Relaxed surfaces of ZnIn2SeAs2 (Imm2)

Miller indices refer to the conventional cell with roughly a = 4.2 Å, b = 12.6 Å, c = 6.0 Å. A slab's termination, or an adsorbate's site, needn't be the most stable one. Unless it was free, the lattice is the bulk crystal's, which may come from another functional.

A (100) slab with N added as an adsorbate (8 As, 8 In, 1 N, 4 Se and 4 Zn atoms, net moment 1 μB), relaxed in RPBE with the first 12 atoms held:
25
Lattice="6.0966 0 0 0 12.9881 0 0 0 20.8575" pbc="T T F"
As 4.536 2.065 5.591
As 4.536 10.923 5.591
Se 4.584 6.494 5.913
Zn 5.701 0 6.376
In 5.86 4.164 6.468
In 5.86 8.824 6.468
In 3.199 2.18 7.914
In 3.199 10.809 7.914
Zn 3.139 6.494 7.996
Se 1.506 0 8.119
As 1.723 4.431 8.199
As 1.723 8.557 8.199
Se 4.524 6.482 10.219
As 4.746 10.952 10.153
As 4.715 2.05 10.27
Zn 0.109 0.041 10.356
In 0.136 4.264 10.391
In 0.083 8.69 10.408
Zn 2.489 6.611 11.754
N 1.518 4.878 11.94
In 2.783 10.584 11.858
In 3.157 2.005 12.499
Se 1.475 12.821 12.463
As 1.405 8.546 12.748
As 1.793 4.141 13.557

A (100) slab with N added as an adsorbate (8 As, 8 In, 1 N, 4 Se and 4 Zn atoms, net moment 1 μB), relaxed in RPBE with the first 12 atoms held:
25
Lattice="6.0966 0 0 0 12.9881 0 0 0 20.8575" pbc="T T F"
As 4.536 2.065 5.591
As 4.536 10.923 5.591
Se 4.584 6.494 5.913
Zn 5.701 0 6.376
In 5.86 4.164 6.468
In 5.86 8.824 6.468
In 3.199 2.18 7.914
In 3.199 10.809 7.914
Zn 3.139 6.494 7.996
Se 1.506 0 8.119
As 1.723 4.431 8.199
As 1.723 8.557 8.199
As 4.766 2.08 10.145
As 4.799 10.917 10.141
Se 4.586 6.435 10.207
Zn 0.056 0.015 10.314
In 0.184 4.307 10.422
In 0.209 8.645 10.561
In 2.814 2.363 11.856
In 2.863 10.991 11.907
Zn 2.995 6.145 12.186
Se 1.424 0.155 12.462
As 1.451 4.366 12.794
As 1.624 8.868 13.026
N 3.045 7.822 13.125

A (100) slab with N added as an adsorbate (8 As, 8 In, 1 N, 4 Se and 4 Zn atoms, net moment 1 μB), relaxed in RPBE with the first 12 atoms held:
25
Lattice="6.0966 0 0 0 12.9881 0 0 0 20.8575" pbc="T T F"
As 4.536 2.065 5.591
As 4.536 10.923 5.591
Se 4.584 6.494 5.913
Zn 5.701 0 6.376
In 5.86 4.164 6.468
In 5.86 8.824 6.468
In 3.199 2.18 7.914
In 3.199 10.809 7.914
Zn 3.139 6.494 7.996
Se 1.506 0 8.119
As 1.723 4.431 8.199
As 1.723 8.557 8.199
As 4.85 10.884 10.108
As 4.761 2.031 10.154
Se 4.549 6.463 10.244
Zn 0.108 12.966 10.311
In 0.13 4.282 10.417
In 0.277 8.628 10.59
In 2.799 2.312 11.865
Zn 2.746 6.206 11.961
In 3.165 11.014 12.089
Se 1.484 0.042 12.46
As 1.413 4.321 12.787
As 1.577 8.24 13.053
N 2.846 9.437 13.408

A (100) slab with N added as an adsorbate (8 As, 8 In, 1 N, 4 Se and 4 Zn atoms), relaxed in RPBE with the first 12 atoms held:
25
Lattice="6.0966 0 0 0 12.9881 0 0 0 20.8575" pbc="T T F"
As 4.536 2.065 5.591
As 4.536 10.923 5.591
Se 4.584 6.494 5.913
Zn 5.701 0 6.376
In 5.86 4.164 6.468
In 5.86 8.824 6.468
In 3.199 2.18 7.914
In 3.199 10.809 7.914
Zn 3.139 6.494 7.996
Se 1.506 0 8.119
As 1.723 4.431 8.199
As 1.723 8.557 8.199
Se 4.911 6.506 9.842
As 4.611 2.081 10.294
As 4.619 10.915 10.294
In 0.233 4.142 10.446
Zn 6.031 0.005 10.531
In 0.25 8.862 10.459
Zn 3.532 6.508 11.651
In 2.645 2.453 12.173
In 2.661 10.538 12.182
Se 1.44 0.003 12.552
As 1.159 4.841 12.947
N 2.161 6.488 12.868
As 1.174 8.143 12.958

A (100) slab (8 As, 8 In, 4 Se and 4 Zn atoms), relaxed in RPBE with the first 12 atoms held:
24
Lattice="6.0966 0 0 0 12.9881 0 0 0 20.8575" pbc="T T F"
As 4.536 2.065 5.591
As 4.536 10.923 5.591
Se 4.584 6.494 5.913
Zn 5.701 0 6.376
In 5.86 4.164 6.468
In 5.86 8.824 6.468
In 3.199 2.18 7.914
In 3.199 10.809 7.914
Zn 3.139 6.494 7.996
Se 1.506 0 8.119
As 1.723 4.431 8.199
As 1.723 8.557 8.199
As 4.776 2.072 10.156
Se 4.553 6.502 10.236
As 4.778 10.926 10.154
Zn 0.085 0.006 10.365
In 0.151 4.325 10.439
In 0.156 8.674 10.447
In 2.818 2.342 11.883
In 2.816 10.665 11.879
Zn 2.656 6.496 11.98
Se 1.543 0.01 12.434
As 1.484 4.435 12.763
As 1.5 8.567 12.766
